Relaxed surfaces of RuTi11O24 (C222)

Miller indices refer to the conventional cell with roughly a = 5.4 Å, b = 16.1 Å, c = 9.6 Å. A slab's termination, or an adsorbate's site, needn't be the most stable one. Unless it was free, the lattice is the bulk crystal's, which may come from another functional.

A (131) slab (72 O, 3 Ru and 33 Ti atoms, net moment 6 μB), relaxed in r2SCAN+U with the first 36 atoms held:
108
Lattice="10.963 0 0 -3.9569 10.704 0 0 0 24.1643" pbc="T T F"
O 8.117 0.966 9.643
O 1.302 4.541 9.636
O 6.81 4.525 9.645
O -0.01 8.086 9.641
O 5.482 8.115 9.647
O 2.666 0.977 9.656
Ru 4.368 1.606 10.378
Ti 9.85 1.606 10.378
Ti 3.049 5.181 10.372
Ti 8.531 5.173 10.379
Ti 1.73 8.735 10.385
Ti 7.212 8.743 10.377
O 9.545 3.519 10.531
O 4.057 3.563 10.518
O 2.765 7.097 10.538
O 8.214 7.085 10.524
O 1.439 10.618 10.543
O 6.907 10.66 10.527
O 0.619 2.246 11.114
O 6.07 2.235 11.101
O -0.711 5.811 11.122
O 4.796 5.823 11.107
O -2.022 9.381 11.1
O 3.471 9.382 11.13
Ti 0.321 4.165 11.229
Ti 1.616 0.586 11.295
Ti 7.12 0.558 11.262
Ti 5.778 4.192 11.261
Ti -1.017 7.725 11.259
Ti 4.478 7.73 11.265
O 3.341 1.21 12.032
O 8.836 1.232 11.993
O 2.041 4.814 11.955
O 7.517 4.795 11.997
O 0.696 8.358 11.986
O 6.209 8.37 12
O 4.048 1.502 6.129
O 2.733 5.04 6.135
O 8.227 5.075 6.146
O 1.418 8.641 6.129
O 9.523 1.505 6.156
O 6.902 8.606 6.159
O 1.244 0.451 6.75
O 5.439 4.047 6.749
O 6.705 0.515 6.835
O -0.077 4.016 6.762
O 4.108 7.516 6.841
O -1.392 7.595 6.77
Ti 0.095 2.054 6.944
Ti 5.58 2.087 6.944
Ti -1.209 5.636 6.946
Ti 4.253 5.598 6.943
Ti -2.536 9.189 6.945
Ru 3.019 9.219 6.871
O 0.618 6.301 7.533
O 4.771 9.866 7.499
Ti 2.962 1.09 7.555
Ti 8.413 1.133 7.624
O 1.923 2.728 7.556
O 7.435 2.761 7.556
Ti 1.627 4.648 7.59
Ti 7.135 4.668 7.606
O 6.126 6.302 7.581
Ti 0.322 8.227 7.64
Ti 5.818 8.168 7.627
O -0.706 9.879 7.556
O 10.207 1.737 8.489
O 4.727 1.793 8.462
O 3.386 5.281 8.475
O 8.902 5.311 8.488
O 2.037 8.833 8.459
O 7.571 8.878 8.489
O 5.431 4.003 13.147
O 4.105 7.601 13.148
O 1.257 0.44 13.166
O 6.752 0.473 13.154
O -0.075 4.015 13.157
O -1.39 7.609 13.158
Ti 3.03 1.095 14.04
Ti 8.526 1.108 14.04
Ru 1.714 4.681 14.038
Ti 7.197 4.689 14.033
Ti 5.875 8.245 14.037
Ti 0.37 8.25 14.032
O 2.743 2.97 14.106
O 8.244 3.04 14.093
O 6.889 6.59 14.081
O 1.382 6.65 14.082
O 0.119 10.165 14.099
O 5.57 10.162 14.088
Ti 0.402 0.131 14.716
Ti 5.895 0.138 14.689
Ti -0.921 3.706 14.684
Ti 4.573 3.673 14.682
Ti -2.24 7.277 14.701
Ti 3.228 7.302 14.681
O 4.755 1.737 14.876
O 10.229 1.742 14.885
O 3.403 5.305 14.857
O 8.903 5.315 14.878
O 2.115 8.89 14.868
O 7.564 8.869 14.888
O 1.922 0.666 15.51
O 7.426 0.71 15.491
O 0.648 4.29 15.538
O 6.086 4.276 15.484
O 4.766 7.824 15.488
O -0.733 7.851 15.503

A (131) slab (72 O, 3 Ru and 33 Ti atoms, net moment 6 μB), relaxed in r2SCAN+U with the first 36 atoms held:
108
Lattice="10.963 0 0 -3.9569 10.704 0 0 0 24.1643" pbc="T T F"
O 4.048 1.502 6.128
O 2.733 5.04 6.134
O 8.227 5.075 6.145
O 1.418 8.641 6.128
O 9.523 1.505 6.155
O 6.902 8.606 6.157
O 1.244 0.451 6.749
O 5.439 4.047 6.748
O 6.705 0.515 6.834
O -0.077 4.016 6.761
O 4.108 7.516 6.839
O -1.392 7.595 6.769
Ti 0.095 2.054 6.943
Ti 5.58 2.087 6.943
Ti -1.209 5.636 6.945
Ti 4.253 5.598 6.942
Ti -2.536 9.189 6.943
Ru 3.019 9.219 6.87
O 0.618 6.301 7.532
O 4.771 9.866 7.498
Ti 2.962 1.09 7.554
Ti 8.413 1.133 7.623
O 1.923 2.728 7.555
O 7.435 2.761 7.555
Ti 1.627 4.648 7.589
Ti 7.135 4.668 7.605
O 6.126 6.302 7.579
Ti 0.322 8.227 7.639
Ti 5.818 8.168 7.626
O -0.706 9.879 7.554
O 10.207 1.737 8.488
O 4.727 1.793 8.461
O 3.386 5.281 8.474
O 8.902 5.311 8.487
O 2.037 8.833 8.458
O 7.571 8.878 8.488
O 2.598 0.956 9.581
O 8.123 0.96 9.597
O 1.297 4.541 9.605
O 6.807 4.53 9.6
O -0.015 8.085 9.596
O 5.478 8.124 9.599
Ru 4.318 1.592 10.445
Ti 2.971 5.156 10.442
Ti 1.657 8.71 10.422
Ti 9.796 1.587 10.466
O 3.995 3.549 10.507
O 9.494 3.504 10.523
Ti 8.468 5.155 10.464
O 2.706 7.073 10.515
O 8.164 7.066 10.522
Ti 7.157 8.72 10.467
O 1.394 10.6 10.486
O 6.86 10.643 10.527
Ti 1.633 0.594 11.11
Ti 7.115 0.553 11.12
O 0.585 2.243 11.089
O 6.055 2.23 11.054
Ti 0.301 4.161 11.127
Ti 5.773 4.196 11.122
O -0.738 5.805 11.086
O 4.765 5.816 11.058
Ti -1.013 7.728 11.145
Ti 4.466 7.73 11.123
O -2.051 9.364 11.078
O 3.439 9.371 11.052
O 3.288 1.185 12.007
O 8.754 1.206 11.998
O 1.961 4.784 12.005
O 7.435 4.766 12.004
O 0.626 8.343 11.987
O 6.12 8.336 12.003
O 1.183 0.417 13.093
O 6.648 0.43 13.067
O -0.2 3.982 13.095
O 5.33 3.97 13.069
O -1.482 7.558 13.09
O 3.997 7.569 13.066
Ti 8.365 1.054 14.047
Ru 1.552 4.621 14.047
Ti 5.713 8.184 14.044
Ti 2.859 1.034 14.086
O 2.585 2.915 14.072
O 8.08 2.983 14.084
Ti 7.033 4.628 14.051
O 6.733 6.534 14.064
O 1.225 6.588 14.073
Ti 0.213 8.194 14.05
O -0.045 10.112 14.076
O 5.42 10.107 14.062
Ti 0.252 0.078 14.579
Ti 5.746 0.088 14.566
Ti 4.424 3.619 14.565
Ti -1.069 3.655 14.599
Ti -2.387 7.222 14.594
Ti 3.08 7.251 14.564
O 4.621 1.691 14.797
O 10.095 1.693 14.796
O 3.267 5.254 14.78
O 8.763 5.268 14.813
O 1.979 8.844 14.777
O 7.434 8.822 14.792
O 7.251 0.643 15.447
O 5.907 4.215 15.449
O 4.592 7.761 15.447
O 1.744 0.607 15.483
O 0.472 4.219 15.522
O -0.905 7.795 15.47

A (131) slab with H2O added as an adsorbate (2 H, 73 O, 3 Ru and 33 Ti atoms, net moment 6 μB), relaxed in r2SCAN+U with the first 36 atoms held:
111
Lattice="10.963 0 0 -3.9569 10.704 0 0 0 24.1643" pbc="T T F"
O 0.648 4.29 6.128
O 1.922 0.666 6.155
O 7.426 0.71 6.175
O 6.086 4.276 6.182
O 4.766 7.824 6.178
O -0.733 7.851 6.163
O 4.755 1.737 6.79
O 10.229 1.742 6.781
O 3.403 5.305 6.808
O 8.903 5.315 6.787
O 2.115 8.89 6.797
O 7.564 8.869 6.777
Ti 0.402 0.131 6.95
Ti 5.895 0.138 6.976
Ti -0.921 3.706 6.982
Ti 4.573 3.673 6.983
Ti -2.24 7.277 6.965
Ti 3.228 7.302 6.985
Ti 3.03 1.095 7.625
Ti 8.526 1.108 7.625
O 2.743 2.97 7.56
O 8.244 3.04 7.573
Ru 1.714 4.681 7.628
Ti 7.197 4.689 7.632
O 6.889 6.59 7.584
O 1.382 6.65 7.583
Ti 5.875 8.245 7.628
Ti 0.37 8.25 7.634
O 0.119 10.165 7.566
O 5.57 10.162 7.577
O 1.257 0.44 8.499
O 6.752 0.473 8.511
O -0.075 4.015 8.508
O 5.431 4.003 8.519
O -1.39 7.609 8.507
O 4.105 7.601 8.517
O 3.349 1.201 9.608
O 8.842 1.23 9.614
O 2.055 4.825 9.645
O 7.516 4.792 9.619
O 6.202 8.373 9.611
O 0.718 8.37 9.677
Ti 1.691 0.612 10.471
Ti 7.175 0.563 10.468
O 6.115 2.249 10.546
O 0.67 2.272 10.528
Ti 0.379 4.197 10.506
Ti 5.835 4.217 10.483
O -0.649 5.84 10.537
O 4.831 5.839 10.547
Ti -0.905 7.764 10.48
Ti 4.522 7.757 10.473
O -1.966 9.393 10.543
O 3.525 9.402 10.578
Ti 9.87 1.618 11.118
O 9.574 3.539 11.075
O 4.072 3.571 11.111
Ti 8.535 5.191 11.139
O 2.79 7.11 11.135
O 8.24 7.089 11.07
Ti 7.238 8.733 11.119
O 1.478 10.625 11.14
O 6.934 10.668 11.089
Ru 4.388 1.612 11.178
Ti 3.046 5.183 11.183
Ti 1.728 8.732 11.301
O 2.691 0.981 12.037
O 8.199 1.021 12.001
O 1.377 4.572 12.044
O 6.886 4.562 12.016
O 5.578 8.12 12.007
O 0.064 8.117 12.078
O 4.818 1.817 13.111
O 10.291 1.797 13.086
O 3.475 5.325 13.141
O -1.972 5.356 13.097
O -3.283 8.88 13.086
O 2.146 8.867 13.228
Ti 8.538 1.166 13.976
Ti 5.942 8.225 13.986
O 4.864 9.896 13.995
Ti 3.083 1.134 14.094
O 2.043 2.774 14.112
O 7.57 2.807 14.059
Ti 1.773 4.696 14.111
Ti 7.281 4.719 14.057
O 6.252 6.349 14.051
Ti 0.513 8.299 14.125
O -0.565 9.924 14.141
O 0.766 6.355 14.17
Ti 0.202 2.091 14.607
Ti 5.706 2.136 14.616
Ti 4.394 5.648 14.636
Ti -1.081 5.691 14.608
Ti -2.413 9.22 14.603
O 1.348 0.488 14.81
O 6.838 0.575 14.794
O 0.024 4.048 14.828
O 5.562 4.083 14.846
O -1.289 7.634 14.842
O 4.266 7.564 14.842
Ru 3.196 9.281 14.867
O 9.659 1.453 15.458
O 4.199 1.569 15.484
O 2.897 5.084 15.516
O 8.376 5.122 15.477
O 6.994 8.725 15.455
O 1.577 8.702 15.607
H 4.639 10.618 16.56
H 5.053 9.141 16.702
O 4.271 9.718 16.662

A (131) slab with H2O added as an adsorbate (2 H, 73 O, 3 Ru and 33 Ti atoms, net moment 6 μB), relaxed in r2SCAN+U with the first 36 atoms held:
111
Lattice="10.963 0 0 -3.9569 10.704 0 0 0 24.1643" pbc="T T F"
O 4.048 1.502 6.128
O 2.733 5.04 6.134
O 8.227 5.075 6.145
O 1.418 8.641 6.128
O 9.523 1.505 6.155
O 6.902 8.606 6.157
O 1.244 0.451 6.749
O 5.439 4.047 6.748
O 6.705 0.515 6.834
O -0.077 4.016 6.761
O 4.108 7.516 6.839
O -1.392 7.595 6.769
Ti 0.095 2.054 6.943
Ti 5.58 2.087 6.943
Ti -1.209 5.636 6.945
Ti 4.253 5.598 6.942
Ti -2.536 9.189 6.943
Ru 3.019 9.219 6.87
O 0.618 6.301 7.532
O 4.771 9.866 7.498
Ti 2.962 1.09 7.554
Ti 8.413 1.133 7.623
O 1.923 2.728 7.555
O 7.435 2.761 7.555
Ti 1.627 4.648 7.589
Ti 7.135 4.668 7.605
O 6.126 6.302 7.579
Ti 0.322 8.227 7.639
Ti 5.818 8.168 7.626
O -0.706 9.879 7.554
O 10.207 1.737 8.488
O 4.727 1.793 8.461
O 3.386 5.281 8.474
O 8.902 5.311 8.487
O 2.037 8.833 8.458
O 7.571 8.878 8.488
O 2.595 0.961 9.582
O 8.125 0.963 9.587
O 1.288 4.538 9.633
O 6.811 4.529 9.591
O -0.012 8.08 9.599
O 5.482 8.125 9.596
Ru 4.323 1.596 10.447
Ti 2.948 5.151 10.441
Ti 1.662 8.705 10.424
Ti 9.81 1.595 10.454
O 9.497 3.505 10.541
O 3.993 3.553 10.506
Ti 8.481 5.159 10.453
O 2.704 7.069 10.517
O 8.178 7.071 10.514
Ti 7.165 8.723 10.462
O 1.397 10.6 10.479
O 6.873 10.647 10.519
O 4.767 5.82 11.046
O 3.442 9.368 11.039
Ti 7.111 0.548 11.102
Ti 1.64 0.596 11.111
O 0.583 2.244 11.114
O 6.061 2.233 11.052
Ti 5.766 4.204 11.105
O -0.738 5.803 11.112
Ti 4.472 7.724 11.118
O -2.044 9.366 11.08
Ti 0.298 4.16 11.202
Ti -1.007 7.732 11.152
O 3.301 1.193 12.007
O 8.765 1.185 11.976
O 1.972 4.788 12.028
O 7.429 4.791 11.984
O 0.639 8.347 11.991
O 6.128 8.337 11.993
O 1.214 0.415 13.096
O 6.666 0.418 13.057
O 5.337 3.99 13.059
O -1.463 7.578 13.096
O 4.01 7.573 13.065
O -0.18 3.99 13.173
Ti 8.409 1.079 13.978
O 8.129 3.001 13.97
Ti 7.081 4.634 13.99
O 6.755 6.546 14.041
Ti 5.731 8.189 14.033
O 5.444 10.111 14.037
Ti 2.887 1.045 14.093
O 2.62 2.928 14.086
Ru 1.572 4.625 14.071
O 1.248 6.598 14.093
Ti 0.238 8.209 14.062
O -0.006 10.13 14.085
Ti 0.275 0.076 14.575
Ti 5.79 0.107 14.572
Ti 4.465 3.636 14.57
Ti -2.372 7.236 14.595
Ti 3.104 7.255 14.57
Ti -1.063 3.653 14.742
O 4.654 1.704 14.802
O 10.114 1.676 14.789
O 3.307 5.264 14.796
O 8.766 5.291 14.821
O 7.447 8.827 14.804
O 2.01 8.861 14.794
O 7.299 0.729 15.433
O 5.992 4.185 15.435
O 4.619 7.772 15.446
O 1.767 0.614 15.484
O -0.886 7.812 15.475
O 0.52 4.231 15.566
H 8.475 2.335 16.667
O 8.843 3.232 16.694
H 8.067 3.804 16.771

A (131) slab with H2O added as an adsorbate (2 H, 73 O, 3 Ru and 33 Ti atoms, net moment 6 μB), relaxed in r2SCAN+U with the first 36 atoms held:
111
Lattice="10.963 0 0 -3.9569 10.704 0 0 0 24.1643" pbc="T T F"
O 0.648 4.29 6.128
O 1.922 0.666 6.155
O 7.426 0.71 6.175
O 6.086 4.276 6.182
O 4.766 7.824 6.178
O -0.733 7.851 6.163
O 4.755 1.737 6.79
O 10.229 1.742 6.781
O 3.403 5.305 6.808
O 8.903 5.315 6.787
O 2.115 8.89 6.797
O 7.564 8.869 6.777
Ti 0.402 0.131 6.95
Ti 5.895 0.138 6.976
Ti -0.921 3.706 6.982
Ti 4.573 3.673 6.983
Ti -2.24 7.277 6.965
Ti 3.228 7.302 6.985
Ti 3.03 1.095 7.625
Ti 8.526 1.108 7.625
O 2.743 2.97 7.56
O 8.244 3.04 7.573
Ru 1.714 4.681 7.628
Ti 7.197 4.689 7.632
O 6.889 6.59 7.584
O 1.382 6.65 7.583
Ti 5.875 8.245 7.628
Ti 0.37 8.25 7.634
O 0.119 10.165 7.566
O 5.57 10.162 7.577
O 1.257 0.44 8.499
O 6.752 0.473 8.511
O -0.075 4.015 8.508
O 5.431 4.003 8.519
O -1.39 7.609 8.507
O 4.105 7.601 8.517
O 3.359 1.198 9.62
O 8.834 1.239 9.616
O 2.055 4.817 9.643
O 7.519 4.787 9.612
O 6.2 8.368 9.618
O 0.712 8.378 9.656
Ti 1.724 0.622 10.444
Ti 7.171 0.567 10.472
O 0.681 2.267 10.53
Ti 0.38 4.189 10.505
Ti 5.825 4.212 10.476
O -0.653 5.836 10.528
O 4.831 5.841 10.546
Ti -0.94 7.759 10.489
Ti 4.527 7.76 10.482
O 3.505 9.397 10.55
O 6.117 2.247 10.587
O -1.963 9.403 10.551
Ti 9.88 1.6 11.117
O 9.577 3.531 11.086
O 4.08 3.573 11.128
Ti 8.542 5.184 11.124
O 2.781 7.107 11.117
O 8.242 7.098 11.073
Ti 7.222 8.755 11.133
O 6.935 10.667 11.063
Ti 3.045 5.185 11.18
Ti 1.708 8.726 11.218
O 1.481 10.627 11.172
Ru 4.394 1.614 11.263
O 2.716 0.997 12.05
O 8.223 0.961 12.002
O 1.376 4.567 12.039
O 6.882 4.587 11.999
O 5.56 8.157 12.019
O 0.065 8.12 12.054
O 10.309 1.755 13.081
O 3.469 5.327 13.131
O -1.975 5.366 13.085
O -3.293 8.914 13.091
O 4.806 1.828 13.216
O 2.127 8.83 13.199
Ti 8.53 1.203 13.971
O 7.545 2.805 13.957
Ti 7.262 4.708 14.004
O 6.262 6.353 14.043
Ti 5.978 8.222 14.038
Ti 3.119 1.158 14.139
O 2.051 2.78 14.126
Ti 1.77 4.701 14.106
Ti 0.483 8.283 14.135
O -0.559 9.937 14.148
O 4.912 9.914 14.147
O 0.749 6.346 14.154
Ti 0.207 2.092 14.605
Ti -1.095 5.677 14.603
Ti 4.388 5.656 14.623
Ti -2.401 9.247 14.603
O 6.837 0.548 14.743
Ru 3.173 9.264 14.719
O 1.338 0.495 14.834
Ti 5.729 2.137 14.787
O 0.026 4.055 14.813
O 5.563 4.109 14.845
O -1.287 7.628 14.832
O 4.247 7.567 14.785
O 9.604 1.62 15.452
O 2.894 5.097 15.509
O 8.361 5.06 15.464
O 7.061 8.66 15.465
O 4.183 1.564 15.57
O 1.578 8.693 15.565
H 7.776 2.112 16.616
O 6.9 2.528 16.681
H 7.1 3.474 16.745

A (131) slab with H2O added as an adsorbate (2 H, 73 O, 3 Ru and 33 Ti atoms, net moment 6 μB), relaxed in r2SCAN+U with the first 36 atoms held:
111
Lattice="10.963 0 0 -3.9569 10.704 0 0 0 24.1643" pbc="T T F"
O 4.048 1.502 6.128
O 2.733 5.04 6.134
O 8.227 5.075 6.145
O 1.418 8.641 6.128
O 9.523 1.505 6.155
O 6.902 8.606 6.157
O 1.244 0.451 6.749
O 5.439 4.047 6.748
O 6.705 0.515 6.834
O -0.077 4.016 6.761
O 4.108 7.516 6.839
O -1.392 7.595 6.769
Ti 0.095 2.054 6.943
Ti 5.58 2.087 6.943
Ti -1.209 5.636 6.945
Ti 4.253 5.598 6.942
Ti -2.536 9.189 6.943
Ru 3.019 9.219 6.87
O 0.618 6.301 7.532
O 4.771 9.866 7.498
Ti 2.962 1.09 7.554
Ti 8.413 1.133 7.623
O 1.923 2.728 7.555
O 7.435 2.761 7.555
Ti 1.627 4.648 7.589
Ti 7.135 4.668 7.605
O 6.126 6.302 7.579
Ti 0.322 8.227 7.639
Ti 5.818 8.168 7.626
O -0.706 9.879 7.554
O 10.207 1.737 8.488
O 4.727 1.793 8.461
O 3.386 5.281 8.474
O 8.902 5.311 8.487
O 2.037 8.833 8.458
O 7.571 8.878 8.488
O 2.642 0.969 9.635
O 8.129 0.957 9.595
O 1.303 4.53 9.615
O 6.807 4.524 9.59
O -0.022 8.09 9.586
O 5.477 8.129 9.596
Ru 4.281 1.57 10.407
Ti 2.978 5.15 10.444
Ti 1.664 8.714 10.423
Ti 9.817 1.573 10.462
O 3.977 3.537 10.532
O 9.51 3.503 10.522
Ti 8.468 5.152 10.458
O 2.703 7.072 10.516
O 8.161 7.067 10.518
Ti 7.162 8.744 10.459
O 1.386 10.594 10.503
O 6.862 10.642 10.548
O 6.046 2.223 11.033
O 4.768 5.812 11.041
Ti 7.106 0.568 11.114
O 0.59 2.239 11.135
Ti 0.299 4.155 11.137
Ti 5.771 4.172 11.107
O -0.738 5.806 11.072
Ti -1.02 7.721 11.114
Ti 4.464 7.725 11.112
O -2.054 9.36 11.106
O 3.433 9.37 11.055
Ti 1.61 0.579 11.354
O 8.762 1.202 11.989
O 1.969 4.815 12.025
O 7.432 4.757 11.986
O 0.609 8.329 11.982
O 6.117 8.348 11.996
O 3.3 1.15 12.069
O 5.325 3.97 13.05
O 6.669 0.441 13.061
O -0.195 4.05 13.101
O -1.482 7.526 13.098
O 4.011 7.56 13.063
O 1.206 0.403 13.189
Ti 8.444 1.075 14.016
O 8.112 3.008 14.021
Ti 7.034 4.62 14.028
Ru 1.566 4.669 14.045
O 6.738 6.518 14.01
Ti 0.096 8.166 13.997
Ti 5.773 8.234 14.004
Ti 2.807 1.02 14.063
O 2.557 2.928 14.112
O 1.3 6.737 14.133
O 5.464 10.128 14.096
O 0.096 10.044 14.151
Ti 4.429 3.614 14.547
Ti 5.772 0.223 14.574
Ti -1.061 3.673 14.601
Ti -2.424 7.182 14.623
Ti 3.199 7.16 14.584
O 4.636 1.716 14.776
O 10.121 1.765 14.78
O 3.309 5.247 14.806
O 7.463 8.772 14.788
O 8.735 5.254 14.869
Ti 0.189 0.048 15.082
O 2.279 8.951 15.168
O 7.301 0.723 15.439
O 5.912 4.198 15.432
O 4.676 7.752 15.446
O 0.494 4.306 15.52
O -0.937 7.767 15.474
O 1.879 0.595 15.565
H 2.942 9.201 15.832
O 6.581 10.548 16.773
H -3.811 10.696 17.532

A (131) slab with H2O added as an adsorbate (2 H, 73 O, 3 Ru and 33 Ti atoms, net moment 6 μB), relaxed in r2SCAN+U with the first 36 atoms held:
111
Lattice="10.963 0 0 -3.9569 10.704 0 0 0 24.1643" pbc="T T F"
O 0.648 4.29 6.128
O 1.922 0.666 6.155
O 7.426 0.71 6.175
O 6.086 4.276 6.182
O 4.766 7.824 6.178
O -0.733 7.851 6.163
O 4.755 1.737 6.79
O 10.229 1.742 6.781
O 3.403 5.305 6.808
O 8.903 5.315 6.787
O 2.115 8.89 6.797
O 7.564 8.869 6.777
Ti 0.402 0.131 6.95
Ti 5.895 0.138 6.976
Ti -0.921 3.706 6.982
Ti 4.573 3.673 6.983
Ti -2.24 7.277 6.965
Ti 3.228 7.302 6.985
Ti 3.03 1.095 7.625
Ti 8.526 1.108 7.625
O 2.743 2.97 7.56
O 8.244 3.04 7.573
Ru 1.714 4.681 7.628
Ti 7.197 4.689 7.632
O 6.889 6.59 7.584
O 1.382 6.65 7.583
Ti 5.875 8.245 7.628
Ti 0.37 8.25 7.634
O 0.119 10.165 7.566
O 5.57 10.162 7.577
O 1.257 0.44 8.499
O 6.752 0.473 8.511
O -0.075 4.015 8.508
O 5.431 4.003 8.519
O -1.39 7.609 8.507
O 4.105 7.601 8.517
O 3.355 1.205 9.611
O 8.841 1.23 9.613
O 2.054 4.824 9.645
O 7.515 4.792 9.619
O 6.201 8.373 9.611
O 0.717 8.371 9.677
Ti 1.686 0.61 10.485
Ti 7.174 0.561 10.469
O 0.667 2.272 10.526
O 6.118 2.251 10.543
Ti 0.377 4.196 10.506
Ti 5.834 4.217 10.484
O -0.651 5.839 10.536
O 4.829 5.839 10.546
Ti -0.907 7.762 10.481
Ti 4.52 7.757 10.472
O -1.968 9.391 10.541
O 3.523 9.401 10.579
Ti 9.867 1.619 11.117
O 9.573 3.539 11.076
O 4.07 3.572 11.113
Ti 8.533 5.189 11.139
O 2.788 7.111 11.136
O 8.239 7.088 11.07
Ti 7.238 8.73 11.12
O 1.478 10.624 11.142
O 6.934 10.668 11.092
Ru 4.39 1.613 11.168
Ti 3.045 5.183 11.183
Ti 1.723 8.73 11.301
O 2.675 0.975 12.041
O 8.197 1.021 12
O 1.374 4.573 12.043
O 6.884 4.563 12.015
O 5.577 8.118 12.004
O 0.061 8.116 12.076
O 4.817 1.812 13.102
O 10.289 1.799 13.084
O 3.473 5.322 13.14
O -1.974 5.357 13.097
O 7.679 8.875 13.087
O 2.14 8.87 13.231
Ti 8.535 1.17 13.976
Ti 5.937 8.223 13.983
O 4.862 9.899 13.991
Ti 3.076 1.128 14.083
O 2.042 2.775 14.109
O 7.566 2.808 14.055
Ti 1.77 4.697 14.111
Ti 7.28 4.718 14.058
O 6.252 6.348 14.053
Ti 0.512 8.299 14.132
O -0.571 9.92 14.143
O 0.762 6.356 14.171
Ti 0.202 2.094 14.604
Ti 5.7 2.133 14.611
Ti 4.392 5.645 14.633
Ti -1.084 5.693 14.608
Ti -2.419 9.218 14.606
O 1.345 0.487 14.806
O 6.84 0.579 14.802
O 0.023 4.049 14.828
O 5.558 4.081 14.844
O -1.293 7.633 14.847
O 4.26 7.564 14.825
Ru 3.194 9.283 14.864
O 9.656 1.462 15.456
O 4.195 1.565 15.475
O 2.896 5.082 15.515
O 8.374 5.122 15.478
O 6.981 8.727 15.456
O 1.578 8.703 15.611
H 5.106 9.178 16.62
H 4.606 10.627 16.585
O 4.288 9.706 16.652

A (131) slab with NH3 added as an adsorbate (3 H, 1 N, 72 O, 3 Ru and 33 Ti atoms, net moment 6 μB), relaxed in r2SCAN+U with the first 36 atoms held:
112
Lattice="10.963 0 0 -3.9569 10.704 0 0 0 24.1643" pbc="T T F"
O 0.648 4.29 6.128
O 1.922 0.666 6.155
O 7.426 0.71 6.175
O 6.086 4.276 6.182
O 4.766 7.824 6.178
O -0.733 7.851 6.163
O 4.755 1.737 6.79
O 10.229 1.742 6.781
O 3.403 5.305 6.808
O 8.903 5.315 6.787
O 2.115 8.89 6.797
O 7.564 8.869 6.777
Ti 0.402 0.131 6.95
Ti 5.895 0.138 6.976
Ti -0.921 3.706 6.982
Ti 4.573 3.673 6.983
Ti -2.24 7.277 6.965
Ti 3.228 7.302 6.985
Ti 3.03 1.095 7.625
Ti 8.526 1.108 7.625
O 2.743 2.97 7.56
O 8.244 3.04 7.573
Ru 1.714 4.681 7.628
Ti 7.197 4.689 7.632
O 6.889 6.59 7.584
O 1.382 6.65 7.583
Ti 5.875 8.245 7.628
Ti 0.37 8.25 7.634
O 0.119 10.165 7.566
O 5.57 10.162 7.577
O 1.257 0.44 8.499
O 6.752 0.473 8.511
O -0.075 4.015 8.508
O 5.431 4.003 8.519
O -1.39 7.609 8.507
O 4.105 7.601 8.517
O 3.35 1.202 9.607
O 8.84 1.232 9.617
O 2.056 4.823 9.642
O 7.518 4.791 9.618
O 6.202 8.373 9.614
O 0.714 8.371 9.671
Ti 1.694 0.612 10.469
Ti 7.178 0.564 10.473
O 0.673 2.272 10.529
O 6.121 2.252 10.549
Ti 0.38 4.195 10.505
Ti 5.84 4.218 10.484
O -0.648 5.839 10.535
O 4.838 5.842 10.55
Ti -0.904 7.766 10.476
Ti 4.527 7.76 10.478
O -1.965 9.395 10.544
O 3.525 9.404 10.575
Ti 9.871 1.615 11.119
O 9.577 3.537 11.077
O 4.076 3.573 11.108
Ti 8.539 5.192 11.135
O 2.789 7.11 11.123
O 8.239 7.089 11.071
Ti 7.238 8.734 11.123
O 1.478 10.628 11.137
O 6.935 10.669 11.083
Ru 4.391 1.615 11.177
Ti 3.05 5.186 11.175
Ti 1.733 8.735 11.299
O 2.696 0.985 12.037
O 8.207 1.007 12.012
O 1.384 4.575 12.041
O 6.891 4.564 12.018
O 5.574 8.135 12.016
O 0.06 8.116 12.074
O -0.66 1.794 13.083
O 4.827 1.822 13.11
O 3.486 5.332 13.133
O -1.962 5.36 13.092
O -3.28 8.891 13.085
O 2.151 8.867 13.202
Ti 8.555 1.181 13.995
Ti 5.96 8.236 14.008
Ti 3.099 1.138 14.094
O 2.066 2.785 14.107
O 7.581 2.815 14.06
Ti 1.789 4.706 14.105
Ti 7.296 4.729 14.057
O 6.267 6.355 14.052
Ti 0.531 8.306 14.1
O -0.545 9.932 14.135
O 4.895 9.912 14.066
O 0.783 6.365 14.163
Ti 0.225 2.106 14.594
Ti 5.72 2.143 14.609
Ti -1.065 5.702 14.596
Ti 4.409 5.652 14.623
Ti -2.393 9.225 14.594
O 1.366 0.495 14.808
O 6.848 0.587 14.809
O 0.044 4.062 14.819
O 5.577 4.09 14.85
O -1.27 7.641 14.829
O 4.271 7.563 14.836
Ru 3.206 9.288 14.882
O 9.68 1.513 15.461
O 4.217 1.572 15.487
O 2.915 5.089 15.512
O 8.395 5.137 15.476
O 7.036 8.703 15.459
O 1.581 8.707 15.607
N 4.136 9.663 16.74
H 4.629 10.557 16.695
H 4.822 8.942 16.949
H 3.442 9.695 17.48
